Relaxed point defects in Ba2Bi2O5 (P21/c)

Each is one defect in a periodic cell, named by the atoms that it adds and removes. Nearby atoms may have rearranged, and its site needn't be the most stable one. Unless it was free, the lattice is the bulk crystal's, which may come from another functional.

Mg in place of one Bi atom (Ba12Bi11MgO30, charge -1), loosely relaxed in r2SCAN:
54
Lattice="1.0898 7.5428 -6.0699 8.5045 0 -6.0986 -6.3249 -7.5428 -6.0413" pbc="T T T"
Bi 3.316 -0.976 -13.75
Ba 5.258 3.085 -13.82
O 0.167 -3.042 -13.607
Ba -0.292 -0.489 -13.561
Bi 1.482 -4.652 -13.495
O 4.799 0.487 -13.484
O 3.991 -2.295 -12.267
O 2.113 0.163 -12.264
O -0.04 2.203 -11.945
O -0.432 -0.552 -10.754
Ba 4.572 0.501 -10.761
Ba -2.831 0.561 -10.758
Bi 2.883 4.682 -10.78
O 6.987 6.889 -10.668
Ba -0.807 -3.132 -10.564
Bi 0.955 0.982 -10.55
O 4.198 3.08 -10.582
Bi 0.91 -6.608 -10.511
Mg 3.191 -3.018 -10.486
Ba 6.574 4.328 -10.493
O 4.352 -4.542 -10.375
O 1.587 -3.633 -9.398
O 3.987 5.804 -9.371
O -3.485 -1.772 -9.255
O 3.983 -1.685 -9.254
O 9.009 3.739 -9.166
O 1.658 3.826 -9.041
O -0.671 -5.758 -8.928
O 6.655 1.816 -8.864
O -0.606 1.744 -8.822
Bi 2.427 -1.024 -7.857
Ba 4.144 3.188 -7.791
Ba -3.302 -4.305 -7.692
O -0.946 -3.048 -7.744
Bi 2.33 6.616 -7.741
Bi 0.468 -4.556 -7.628
O -3.76 -6.865 -7.532
Ba 6.024 -0.569 -7.474
O 3.635 0.659 -7.546
O -0.923 4.413 -7.524
Ba -1.268 -0.523 -7.441
Bi 0.458 2.859 -7.393
O 3.406 -2.113 -6.322
O 3.409 5.493 -6.322
O 1.059 -0.031 -5.985
O 6.13 2.003 -5.907
O -1.223 2.028 -5.837
Ba 3.51 0.575 -4.786
Bi 1.785 4.679 -4.669
O -1.567 -0.667 -4.587
O 3.132 3.111 -4.504
Bi -0.176 0.88 -4.404
Ba -1.943 -3.244 -4.293
O -0.025 -0.017 -0.04

Mg in place of one Bi atom (Ba12Bi11MgO30, charge +1), loosely relaxed in r2SCAN:
54
Lattice="1.0898 7.5428 -6.0699 8.5045 0 -6.0986 -6.3249 -7.5428 -6.0413" pbc="T T T"
O 3.26 -0.01 -18.149
Bi 3.276 -0.894 -13.785
Ba 5.307 3.046 -13.821
Bi 1.528 -4.624 -13.495
Ba -0.402 -0.581 -13.542
O 4.767 0.523 -13.543
O 3.953 -2.152 -12.264
O 2.027 0.357 -12.348
O -0.13 -5.43 -11.926
O -0.092 2.096 -11.818
O -0.525 -0.636 -10.795
Ba 4.655 0.577 -10.794
Ba -2.865 0.61 -10.722
Bi 2.88 4.624 -10.749
O 6.956 6.946 -10.704
Bi 0.908 -6.598 -10.499
Mg 3.25 -2.768 -10.493
O 4.272 3.112 -10.484
Ba 6.607 4.372 -10.539
O 4.129 -4.463 -10.358
Bi 0.897 0.801 -10.432
Ba -0.818 -3.167 -10.344
O 3.887 5.87 -9.371
O 1.687 -2.502 -9.189
O -3.537 -1.82 -9.233
O 4.263 -1.597 -9.244
O 1.646 3.7 -9.114
O -0.722 -5.79 -8.853
O 6.878 1.63 -8.881
O -0.674 1.706 -8.883
Bi 2.662 -1.136 -7.88
O 6.489 4.437 -7.768
Ba -3.444 -4.3 -7.69
Ba 4.129 3.211 -7.711
Bi 2.299 6.635 -7.72
O 3.729 0.637 -7.626
O -3.811 -6.851 -7.527
O -1.085 -3.21 -7.518
Bi 0.463 2.777 -7.461
O -0.86 4.367 -7.55
Ba -1.326 -0.654 -7.438
Ba 6.145 -0.613 -7.442
Bi 0.237 -4.819 -7.264
O 1.187 -0.348 -6.656
O 3.518 -2.214 -6.337
O 3.391 5.501 -6.325
O -1.268 1.989 -5.846
Ba 3.501 0.572 -4.804
Bi 1.798 4.666 -4.72
O -1.46 -0.67 -4.617
O 3.159 3.108 -4.592
Ba -1.979 -3.23 -4.294
Bi -0.229 0.989 -4.338
O 0.498 3.498 -3.213

Mg in place of one Bi atom (Ba12Bi11MgO30, atomic moments summing to 0.9 μB), loosely relaxed in r2SCAN:
54
Lattice="1.0898 7.5428 -6.0699 8.5045 0 -6.0986 -6.3249 -7.5428 -6.0413" pbc="T T T"
O 3.258 -0.024 -18.177
O 0.173 -3.106 -13.787
Bi 3.287 -0.915 -13.783
Ba 5.219 3.097 -13.837
Ba -0.356 -0.557 -13.577
Bi 1.524 -4.663 -13.537
O 4.777 0.516 -13.524
O 2.061 0.329 -12.364
O 3.935 -2.203 -12.269
O -0.067 2.151 -11.879
O -0.427 -0.62 -10.781
Ba 4.624 0.558 -10.77
Bi 2.893 4.676 -10.768
Ba -2.814 0.581 -10.743
O 6.98 6.919 -10.668
Bi 0.925 -6.61 -10.51
Mg 3.237 -2.867 -10.478
Bi 0.95 0.895 -10.493
O 4.248 3.116 -10.521
Ba 6.614 4.331 -10.548
O 4.24 -4.504 -10.394
Ba -0.779 -3.172 -10.414
O 3.922 5.859 -9.357
O -3.512 -1.787 -9.242
O 4.118 -1.6 -9.246
O 1.719 -3.097 -9.136
O 1.631 3.764 -9.085
O -0.68 -5.738 -8.884
O 6.831 1.648 -8.905
O -0.621 1.698 -8.876
Bi 2.478 -1.1 -7.869
Ba -3.398 -4.293 -7.694
Ba 4.122 3.208 -7.738
Bi 2.309 6.643 -7.73
O -1.037 -3.128 -7.581
O 3.651 0.657 -7.569
O -3.785 -6.849 -7.519
Ba 6.034 -0.597 -7.468
O -0.929 4.373 -7.539
Bi 0.314 -4.701 -7.359
Ba -1.323 -0.579 -7.447
Bi 0.445 2.82 -7.438
O 3.448 -2.137 -6.316
O 3.409 5.517 -6.331
O 1.096 -0.156 -6.152
O -1.251 1.965 -5.868
O 6.186 2.069 -5.896
Ba 3.507 0.578 -4.817
Bi 1.809 4.677 -4.71
O -1.535 -0.694 -4.628
O 3.174 3.126 -4.565
Bi -0.179 0.866 -4.44
Ba -1.965 -3.241 -4.294
O 0.526 3.58 -3.182

As in place of one O atom (AsBa12Bi12O29, charge -1), loosely relaxed in r2SCAN:
54
Lattice="1.0898 7.5428 -6.0699 8.5045 0 -6.0986 -6.3249 -7.5428 -6.0413" pbc="T T T"
Bi 3.431 -0.958 -13.76
O 4.826 0.591 -13.747
Ba 5.159 3.206 -13.695
Bi 1.422 -4.423 -13.55
Ba -0.352 -0.516 -13.339
O -2.756 -2.018 -12.382
O 4.506 -2.03 -12.289
O 2.21 0.091 -12.223
O -0.238 -5.229 -11.822
O -0.22 1.972 -11.796
O 4.157 2.995 -11.077
Bi 2.838 4.565 -10.873
O 6.991 6.945 -10.869
Bi 2.864 -2.969 -10.679
Ba 4.586 0.53 -10.721
O -0.287 -0.696 -10.567
Ba 6.472 4.418 -10.521
Bi 0.791 -6.484 -10.415
O 4.293 -4.431 -10.375
Bi 1.001 0.945 -10.413
Ba -0.94 -3.15 -10.278
Ba -2.601 0.556 -10.306
O 4.091 5.414 -9.451
O -3.394 -1.912 -9.255
O 3.868 -1.744 -9.29
O 1.63 3.45 -9.274
O 1.564 -3.815 -9.036
O 6.596 1.943 -8.915
O -0.973 -5.681 -8.793
O -0.602 1.591 -8.751
Bi 2.494 6.412 -7.973
O 6.349 4.646 -7.9
Ba -3.404 -4.52 -7.753
O 3.636 0.667 -7.758
Bi 2.263 -0.883 -7.74
Ba 4.163 3.191 -7.685
O -0.932 4.416 -7.664
Ba 5.992 -0.549 -7.523
Bi 0.288 -4.747 -7.388
O -1.014 -3.119 -7.397
Bi 0.405 2.827 -7.386
Ba -1.323 -0.594 -7.135
As -5.958 -6.839 -6.348
O 3.354 -1.971 -6.318
O 1.081 0.119 -6.048
O -1.245 2.06 -5.826
Ba 3.505 0.54 -4.764
Bi 1.817 4.728 -4.753
O 3.074 3.098 -4.727
Ba -1.925 -3.202 -4.37
O -1.515 -0.599 -4.384
Bi -0.204 1.081 -4.247
O 0.516 3.593 -3.266
O 2.703 0.469 -2.28

As in place of one O atom (AsBa12Bi12O29, charge +1), loosely relaxed in r2SCAN:
54
Lattice="1.0898 7.5428 -6.0699 8.5045 0 -6.0986 -6.3249 -7.5428 -6.0413" pbc="T T T"
Bi 3.248 -1.766 -13.872
Ba 5.309 3.435 -13.652
O 0.223 -3.123 -13.619
Ba -0.164 -0.499 -13.552
As 3.482 0.835 -13.512
Bi 1.447 -4.817 -13.411
O -2.936 -2.027 -12.325
O 2.412 0.1 -12.135
O -0.175 2.101 -11.931
Ba -2.756 0.541 -10.856
O -0.345 -0.605 -10.796
Bi 2.978 -2.941 -10.678
O 4.308 3.16 -10.65
Bi 2.923 4.693 -10.724
Ba -0.76 -3.129 -10.522
Ba 4.659 0.599 -10.488
Bi 0.885 1.037 -10.455
Bi 0.975 -6.519 -10.377
O 7.126 6.908 -10.427
O 4.221 -4.545 -10.297
Ba 6.637 4.344 -10.342
O -3.631 -1.761 -9.335
O 4.064 -1.798 -9.284
O 4.024 5.781 -9.283
O 1.671 3.617 -9.192
O -5.657 -3.808 -9.071
O 1.643 -3.555 -9.032
O -0.656 -5.609 -8.897
O -0.664 1.679 -8.862
O 6.732 1.711 -8.881
Ba -3.114 -4.469 -7.883
O -0.986 -2.91 -7.787
Bi 2.325 -0.874 -7.75
O 3.7 0.695 -7.704
Ba 4.132 3.242 -7.698
Bi 2.349 6.637 -7.745
O -0.807 4.464 -7.612
O -3.674 -6.932 -7.543
Bi 0.447 2.806 -7.45
Bi 0.41 -4.443 -7.436
Ba 6.093 -0.573 -7.315
Ba -1.579 -0.539 -7.344
O -3.818 -2.329 -6.306
O 3.473 -1.868 -6.266
O 1.073 0.098 -6.159
O -6.3 -7.502 -6.081
O 6.136 2.002 -5.913
O -1.217 2.087 -5.838
Ba 3.613 0.55 -4.768
Bi 1.801 4.612 -4.836
O 3.203 3.101 -4.682
O -1.491 -0.636 -4.628
Bi -0.127 0.915 -4.451
Ba -1.936 -3.189 -4.358

As in place of one O atom (AsBa12Bi12O29, charge +3), loosely relaxed in r2SCAN:
54
Lattice="1.0898 7.5428 -6.0699 8.5045 0 -6.0986 -6.3249 -7.5428 -6.0413" pbc="T T T"
Bi 2.922 -2.274 -14.049
O 0.607 -3.066 -13.622
Ba -0.234 -0.559 -13.451
As 3.492 0.326 -13.466
Ba 5.201 3.352 -13.534
Bi 1.542 -5.089 -13.318
O 4.501 -0.832 -12.609
O -2.754 -1.79 -12.317
O 2.188 0.544 -12.323
O -0.042 -5.456 -11.865
O -0.096 2.247 -11.884
Ba -2.829 0.613 -10.853
O 4.228 3.05 -10.872
Bi 2.899 -2.897 -10.653
O -0.421 -0.514 -10.741
Bi 2.872 4.597 -10.676
O 6.991 6.912 -10.589
Ba -0.73 -3.088 -10.453
Bi 0.931 -6.612 -10.308
Ba 4.649 0.581 -10.302
Bi 0.83 1.107 -10.342
Ba 6.543 4.331 -10.342
O 1.831 -4.096 -9.25
O -3.687 -1.813 -9.307
O 4.134 -2.005 -9.214
O 4.053 5.559 -9.219
O 1.701 3.5 -9.078
O -0.748 1.737 -8.854
O -0.603 -5.77 -8.818
O 6.655 1.673 -8.804
O -3.683 -6.89 -7.881
O -0.885 -2.996 -7.778
Bi 2.403 6.614 -7.815
Ba -3.103 -4.451 -7.746
Bi 2.296 -0.869 -7.643
O 3.675 0.672 -7.644
Ba 4.212 3.211 -7.583
O -0.901 4.39 -7.502
Bi 0.407 -4.577 -7.371
Ba -1.457 -0.557 -7.356
Bi 0.383 2.767 -7.332
Ba 6.009 -0.679 -7.237
O 8.512 0.229 -6.326
O 3.381 -1.916 -6.186
O 1.043 0.134 -6.154
O -1.341 1.986 -5.84
O -4.194 -4.316 -5.102
Bi 1.926 4.681 -4.967
O 3.321 3.151 -4.84
O -1.512 -0.683 -4.594
Ba 3.499 0.542 -4.63
Bi -0.23 0.915 -4.4
Ba -1.932 -3.151 -4.17
O 0.59 3.713 -3.428

As in place of one O atom (AsBa12Bi12O29, atomic moments summing to 0.7 μB), loosely relaxed in r2SCAN:
54
Lattice="1.0898 7.5428 -6.0699 8.5045 0 -6.0986 -6.3249 -7.5428 -6.0413" pbc="T T T"
O 0.086 -2.95 -13.762
Bi 3.431 -0.94 -13.771
O 4.838 0.596 -13.753
Ba 5.165 3.206 -13.706
Bi 1.359 -4.571 -13.563
Ba -0.336 -0.504 -13.352
O -2.827 -1.914 -12.393
O 4.483 -2.031 -12.296
O 2.202 0.133 -12.259
O -0.245 -5.273 -11.818
O -0.211 1.973 -11.819
O 4.196 3.01 -11.071
Bi 2.872 4.565 -10.87
O 7.004 6.94 -10.817
Bi 2.862 -2.983 -10.715
Ba 4.591 0.532 -10.727
O -0.266 -0.688 -10.575
Ba 6.493 4.412 -10.481
O 4.307 -4.422 -10.403
Bi 1.018 0.951 -10.434
Bi 0.75 -6.458 -10.333
Ba -0.931 -3.137 -10.308
Ba -2.569 0.578 -10.303
O 4.124 5.424 -9.419
O -3.37 -1.904 -9.266
O 3.813 -1.748 -9.302
O 1.674 3.512 -9.262
O 1.552 -3.871 -9.088
O 6.526 1.899 -8.929
O -0.942 -5.678 -8.806
O -0.585 1.619 -8.773
O -3.613 -7.026 -8.343
Bi 2.525 6.441 -8.06
O 3.604 0.671 -7.776
Ba -3.382 -4.476 -7.737
Bi 2.259 -0.899 -7.744
Ba 4.106 3.187 -7.654
O -0.929 4.426 -7.671
Ba 5.943 -0.575 -7.49
Bi 0.305 -4.724 -7.384
O -1.008 -3.112 -7.43
Bi 0.409 2.842 -7.39
Ba -1.334 -0.601 -7.177
As -5.963 -6.84 -6.308
O 3.392 -1.942 -6.319
O 1.068 0.128 -6.021
O -1.216 2.089 -5.834
Ba 3.52 0.568 -4.779
O 3.056 3.132 -4.801
Bi 1.792 4.75 -4.724
Ba -1.904 -3.204 -4.372
O -1.511 -0.611 -4.443
Bi -0.185 1.026 -4.32
O 0.521 3.675 -3.152

As in place of one O atom (AsBa12Bi12O29, charge +2, atomic moments summing to 0.7 μB), loosely relaxed in r2SCAN:
54
Lattice="1.0898 7.5428 -6.0699 8.5045 0 -6.0986 -6.3249 -7.5428 -6.0413" pbc="T T T"
Bi 3.413 -0.892 -13.767
Ba 5.214 3.211 -13.775
O 4.772 0.672 -13.682
Bi 1.43 -4.361 -13.557
Ba -0.551 -0.501 -13.416
O 4.538 -1.942 -12.308
O 2.187 0.127 -12.191
O -0.121 -5.38 -11.933
O -0.091 2.094 -11.867
Bi 2.885 4.654 -10.994
O 7.03 6.988 -10.915
Ba 4.673 0.568 -10.806
Bi 2.917 -2.883 -10.719
O -0.386 -0.665 -10.726
O 4.286 3.165 -10.739
O 4.293 -4.417 -10.606
Ba 6.661 4.437 -10.619
Bi 0.969 0.881 -10.505
Bi 0.839 -6.464 -10.391
O -3.192 -4.484 -10.386
Ba -0.865 -3.181 -10.401
Ba -2.682 0.593 -10.363
O 3.601 5.956 -9.416
O 1.614 -4.038 -9.243
O -3.422 -1.797 -9.248
O 3.992 -1.815 -9.235
O 1.788 3.76 -9.058
O -0.697 -5.879 -8.859
O 6.696 1.908 -8.917
O -0.709 1.676 -8.773
O 6.35 4.666 -7.959
Bi 2.009 5.661 -7.983
Ba 4.265 3.051 -7.916
Bi 2.266 -0.913 -7.775
Ba -3.287 -4.263 -7.608
O -0.887 -3.141 -7.627
O 3.653 0.607 -7.646
Ba 5.995 -0.579 -7.547
Bi 0.415 -4.751 -7.425
O -0.797 4.385 -7.448
Ba -1.388 -0.659 -7.183
Bi 0.33 2.583 -7.206
O -3.933 -6.77 -7.004
As -5.703 -6.82 -6.882
O 3.388 5.149 -6.479
O 3.345 -1.999 -6.281
O 1.056 0.082 -6.179
O -1.267 1.954 -5.779
Ba 3.496 0.586 -4.837
Bi 1.847 4.636 -4.648
O -1.421 -0.678 -4.254
Ba -1.891 -3.264 -4.221
Bi -0.168 1.004 -4.144
O 0.508 3.676 -3.15

Cu in place of one Bi atom (Ba12Bi11CuO30, charge -2), loosely relaxed in r2SCAN:
54
Lattice="1.0898 7.5428 -6.0699 8.5045 0 -6.0986 -6.3249 -7.5428 -6.0413" pbc="T T T"
O 4.698 0.771 -14.124
Bi 3.513 -0.898 -13.78
Ba 5.22 3.195 -13.556
O 0.164 -3.057 -13.547
Ba -0.259 -0.52 -13.511
Bi 1.486 -4.67 -13.448
O 4.887 -1.59 -12.414
O -2.898 -2.028 -12.344
O 2.214 0.25 -12.228
O -0.16 2.125 -11.928
Bi 2.824 4.671 -10.769
O -0.406 -0.602 -10.739
Ba -2.818 0.587 -10.741
O 4.171 3.07 -10.739
Ba 4.604 0.466 -10.645
O 6.976 6.852 -10.621
Bi 0.92 -6.643 -10.456
Ba -0.782 -3.166 -10.475
Bi 0.916 0.987 -10.53
Ba 6.56 4.313 -10.387
Cu 2.757 -4.024 -10.349
O -3.47 -1.82 -9.338
O 3.993 5.702 -9.345
O 1.552 -3.592 -9.068
O 4.201 -1.793 -9.06
O 9.027 3.774 -9.142
O 1.686 3.724 -9.026
O -0.639 -5.796 -8.875
O -0.791 1.834 -8.922
O 6.595 1.859 -8.836
Bi 2.512 -1.119 -7.975
O -3.714 -6.913 -7.67
Ba -3.336 -4.317 -7.707
O -0.965 -3.079 -7.686
Ba 4.133 3.175 -7.728
Bi 2.348 6.606 -7.74
O 3.642 0.646 -7.647
Bi 0.388 2.82 -7.471
O -0.913 4.429 -7.455
Bi 0.384 -4.637 -7.433
Ba -1.361 -0.547 -7.381
Ba 6.08 -0.548 -7.43
O 3.334 -2.038 -6.25
O 1.105 7.501 -6.078
O 0.981 -0.022 -5.977
O -1.354 1.959 -5.81
O 6.14 1.98 -5.849
O -4.382 -4.511 -5.3
Ba 3.476 0.499 -4.825
O 3.132 3.066 -4.65
Bi 1.783 4.644 -4.73
Bi -0.176 0.911 -4.388
Ba -2.342 -3.125 -4.342
O -1.495 -0.684 -4.344

Cu in place of one Bi atom (Ba12Bi11CuO30), loosely relaxed in r2SCAN:
54
Lattice="1.0898 7.5428 -6.0699 8.5045 0 -6.0986 -6.3249 -7.5428 -6.0413" pbc="T T T"
Ba 5.139 3.097 -13.867
Bi 3.382 -1.012 -13.651
O 0.138 -3.107 -13.584
Ba -0.347 -0.588 -13.579
Bi 1.466 -4.704 -13.474
O 4.786 0.52 -13.547
O 2.062 0.357 -12.384
O 9.534 7.449 -12.157
O 4.347 -2.127 -12.079
O -0.049 2.165 -11.894
O 4.026 -4.554 -10.822
O -0.41 -0.633 -10.785
Ba 4.706 0.646 -10.794
Bi 2.873 4.738 -10.801
Ba -2.824 0.516 -10.747
O 4.19 3.147 -10.6
O 6.989 6.84 -10.616
Bi 0.945 -6.701 -10.475
O -3.123 -4.411 -10.511
Ba -0.685 -3.222 -10.473
Cu 3.386 -2.857 -10.505
Bi 0.962 0.883 -10.5
Ba 6.582 4.295 -10.478
O 3.831 -1.396 -9.46
O 3.957 5.836 -9.362
O 2.103 -3.342 -9.287
O -3.547 -1.738 -9.231
O 1.603 3.818 -9.111
O -0.676 -5.785 -8.875
O -0.695 1.714 -8.921
O 6.637 1.785 -8.863
Bi 2.347 -1.017 -7.875
Ba 4.094 3.186 -7.787
Ba -3.364 -4.348 -7.677
O -0.923 -3.127 -7.651
O -1.047 4.39 -7.68
Bi 2.316 6.602 -7.722
O 3.615 0.65 -7.556
O -3.774 -6.889 -7.479
Ba 5.985 -0.569 -7.471
Bi 0.359 2.868 -7.485
Ba -1.291 -0.573 -7.39
Bi 0.331 -4.788 -7.349
O 3.406 -2.105 -6.397
O 3.402 5.491 -6.295
O 1.063 -0.037 -5.977
O -1.243 2 -5.841
O 6.168 1.959 -5.833
Ba 3.534 0.581 -4.815
Bi 1.799 4.643 -4.659
O -1.494 -0.684 -4.533
Ba -1.957 -3.206 -4.376
Bi -0.134 0.894 -4.403
O 0.531 3.727 -3.025

Cu in place of one Bi atom (Ba12Bi11CuO30, charge +2), loosely relaxed in r2SCAN:
54
Lattice="1.0898 7.5428 -6.0699 8.5045 0 -6.0986 -6.3249 -7.5428 -6.0413" pbc="T T T"
O 3.307 0.032 -18.096
Ba 5.246 2.99 -13.721
Bi 3.308 -1 -13.586
Ba -0.403 -0.63 -13.54
Bi 1.539 -4.658 -13.448
O 4.728 0.471 -13.427
O 1.914 0.374 -12.499
O -2.894 -2.038 -12.339
O -0.104 -5.53 -11.895
O 4.158 -2.15 -11.946
O -0.177 2.12 -11.946
O -0.486 -0.65 -10.752
Ba -2.81 0.65 -10.76
Ba 4.724 0.611 -10.705
Bi 2.876 4.645 -10.738
O 7.055 6.888 -10.569
Bi 0.934 0.82 -10.53
O 4.274 3.134 -10.536
Ba 6.62 4.343 -10.464
Bi 0.951 -6.605 -10.406
O 4.016 -4.311 -10.412
Ba -0.809 -3.194 -10.43
Cu 3.203 -2.679 -10.401
O 2.646 -0.949 -10.043
O 3.89 5.88 -9.358
O -3.553 -1.781 -9.214
O 1.661 3.759 -9.129
O -0.771 -5.765 -8.922
O 6.938 1.581 -8.859
O -0.781 1.748 -8.93
O 2.271 -3.069 -8.834
Bi 2.59 -1.108 -7.889
O 3.927 0.469 -7.882
Ba -3.357 -4.339 -7.778
Ba 4.074 3.155 -7.707
O -0.989 4.398 -7.705
O 6.435 4.353 -7.716
Bi 2.338 6.621 -7.704
O -0.995 -3.142 -7.647
O -3.787 -6.856 -7.525
Ba -1.37 -0.616 -7.474
Bi 0.351 2.816 -7.518
Bi 0.219 -4.84 -7.315
Ba 6.257 -0.619 -7.286
O 1.161 -0.144 -6.808
O 3.604 -2.041 -6.343
O -1.229 2.021 -5.81
Ba 3.602 0.557 -4.779
Bi 1.802 4.676 -4.695
O -1.433 -0.684 -4.589
O 3.169 3.109 -4.619
Ba -1.956 -3.245 -4.407
Bi -0.192 0.977 -4.322
O 0.526 3.525 -3.157

Cu in place of one Bi atom (Ba12Bi11CuO30, charge -4), loosely relaxed in r2SCAN:
54
Lattice="1.0898 7.5428 -6.0699 8.5045 0 -6.0986 -6.3249 -7.5428 -6.0413" pbc="T T T"
O 2.738 -3.652 -15.045
Ba 5.189 3.27 -14.036
O 4.747 0.744 -13.913
Bi 3.534 -0.966 -13.787
O 0.107 -3.094 -13.571
Ba -0.197 -0.548 -13.557
Bi 1.451 -4.71 -13.367
O 2.178 0.204 -12.23
O -0.155 2.103 -11.921
Ba 4.653 0.549 -10.816
Bi 2.808 4.763 -10.825
Cu 2.488 -4.182 -10.685
O -0.347 -0.643 -10.729
Ba -2.741 0.507 -10.705
O 4.074 3.105 -10.678
O 6.975 6.828 -10.633
Bi 0.948 -6.639 -10.497
Ba -0.776 -3.22 -10.498
Bi 0.961 0.974 -10.532
Ba 6.497 4.282 -10.508
O 3.987 5.768 -9.376
O -3.403 -1.793 -9.304
O 1.587 -3.604 -9.074
O 4.188 -1.599 -9.123
O 1.571 3.802 -9.104
O 6.421 1.908 -9.024
O -0.673 -5.76 -8.91
O -0.746 1.773 -8.898
Bi 2.484 -1.065 -7.974
Ba 4.133 3.166 -7.865
Bi 2.351 6.612 -7.708
Ba -3.347 -4.31 -7.588
O -0.966 -3.099 -7.63
O -3.669 -6.934 -7.48
Bi 0.416 -4.651 -7.472
Ba 6.049 -0.49 -7.511
O 3.551 0.701 -7.538
Bi 0.38 2.851 -7.464
O -0.948 4.444 -7.508
Ba -1.302 -0.539 -7.339
O 3.365 -2.076 -6.307
O -3.537 -1.711 -6.336
O 3.419 5.428 -6.3
O 5.983 1.823 -5.968
O 1.114 7.46 -6.04
O 1.016 -0.065 -5.858
O -1.347 1.961 -5.882
Ba 3.53 0.548 -4.83
O -4.188 -4.551 -4.696
Bi 1.764 4.635 -4.638
Ba -2.142 -3.096 -4.364
O 3.118 3.069 -4.422
O -1.459 -0.624 -4.322
Bi -0.193 1.025 -4.327

Cu in place of one Bi atom (Ba12Bi11CuO30, charge -1, atomic moments summing to 0.9 μB), loosely relaxed in r2SCAN:
54
Lattice="1.0898 7.5428 -6.0699 8.5045 0 -6.0986 -6.3249 -7.5428 -6.0413" pbc="T T T"
Ba 5.147 3.125 -13.948
Bi 3.353 -0.977 -13.714
O 0.156 -3.073 -13.595
Ba -0.309 -0.54 -13.601
Bi 1.478 -4.674 -13.491
O 4.801 0.518 -13.538
O 2.097 0.324 -12.35
O 4.164 -2.177 -12.17
O -0.031 2.241 -11.923
O -0.397 -0.579 -10.804
Ba -2.816 0.498 -10.757
Ba 4.62 0.541 -10.77
Bi 2.853 4.705 -10.782
O 4.209 -4.581 -10.626
Cu 3.165 -2.983 -10.571
O 4.156 3.092 -10.557
O 6.989 6.861 -10.612
Bi 0.937 -6.661 -10.484
Ba -0.688 -3.181 -10.511
Bi 0.957 0.967 -10.54
Ba 6.548 4.288 -10.533
O 3.966 5.816 -9.368
O 1.812 -3.481 -9.293
O -3.525 -1.766 -9.244
O 4.071 -1.626 -9.245
O 1.61 3.876 -9.042
O -0.646 -5.758 -8.896
O -0.666 1.741 -8.888
O 6.63 1.809 -8.86
Bi 2.458 -1.061 -7.912
Ba 4.123 3.188 -7.78
Ba -3.335 -4.316 -7.666
O -0.941 -3.074 -7.72
Bi 2.33 6.606 -7.735
O -3.755 -6.878 -7.515
Bi 0.399 -4.649 -7.461
Ba 6.018 -0.564 -7.462
O 3.638 0.661 -7.535
O -0.999 4.395 -7.549
Ba -1.263 -0.532 -7.405
Bi 0.394 2.862 -7.44
O 3.397 -2.132 -6.335
O 3.415 5.496 -6.31
O 1.059 7.473 -6.07
O 1.056 -0.052 -5.96
O 6.168 1.983 -5.86
O -1.228 2.002 -5.837
Ba 3.514 0.566 -4.816
Bi 1.8 4.641 -4.669
O -1.541 -0.668 -4.568
O 3.188 3.114 -4.487
Bi -0.154 0.881 -4.4
Ba -2.064 -3.185 -4.299
O 0.517 3.716 -3.065

Cu in place of one Bi atom (Ba12Bi11CuO30, charge +1, atomic moments summing to 0.9 μB), loosely relaxed in r2SCAN:
54
Lattice="1.0898 7.5428 -6.0699 8.5045 0 -6.0986 -6.3249 -7.5428 -6.0413" pbc="T T T"
O 3.276 -0.026 -18.111
Ba 5.195 3.033 -13.76
Bi 3.352 -1.014 -13.584
Ba -0.395 -0.621 -13.596
Bi 1.543 -4.685 -13.481
O 4.753 0.482 -13.401
O 1.925 0.382 -12.558
O 4.222 -2.175 -11.975
O -0.131 2.134 -11.955
O -0.472 -0.646 -10.825
Ba -2.792 0.639 -10.775
Bi 2.901 4.666 -10.752
Ba 4.702 0.594 -10.665
Bi 0.992 0.773 -10.578
O 7.032 6.873 -10.56
O 4.273 3.128 -10.518
Ba 6.63 4.311 -10.477
Bi 0.946 -6.628 -10.42
O 4.083 -4.351 -10.431
Ba -0.699 -3.191 -10.433
Cu 3.212 -2.73 -10.435
O 2.666 -1.012 -10.108
O 3.911 5.889 -9.362
O -3.521 -1.738 -9.229
O 1.669 3.808 -9.104
O 2.166 -3.22 -8.998
O -0.739 -5.735 -8.922
O 6.892 1.599 -8.869
O -0.707 1.7 -8.906
Ba -3.314 -4.33 -7.785
Bi 2.345 -1.065 -7.815
O 3.774 0.489 -7.818
Ba 4.077 3.155 -7.707
O -1.008 4.399 -7.718
O 6.449 4.358 -7.697
Bi 2.315 6.631 -7.721
O -0.946 -3.102 -7.647
O -3.798 -6.846 -7.511
Bi 0.367 2.843 -7.505
Ba -1.355 -0.572 -7.429
Bi 0.264 -4.813 -7.327
Ba 6.144 -0.608 -7.307
O 3.548 -2.068 -6.389
O 3.411 5.509 -6.32
O 1.14 -0.004 -6.235
O 6.197 1.976 -5.857
O -1.224 2.024 -5.824
Ba 3.571 0.573 -4.821
Bi 1.829 4.696 -4.695
O -1.474 -0.699 -4.6
O 3.214 3.146 -4.585
Ba -1.938 -3.266 -4.412
Bi -0.163 0.909 -4.399
O 0.556 3.591 -3.112
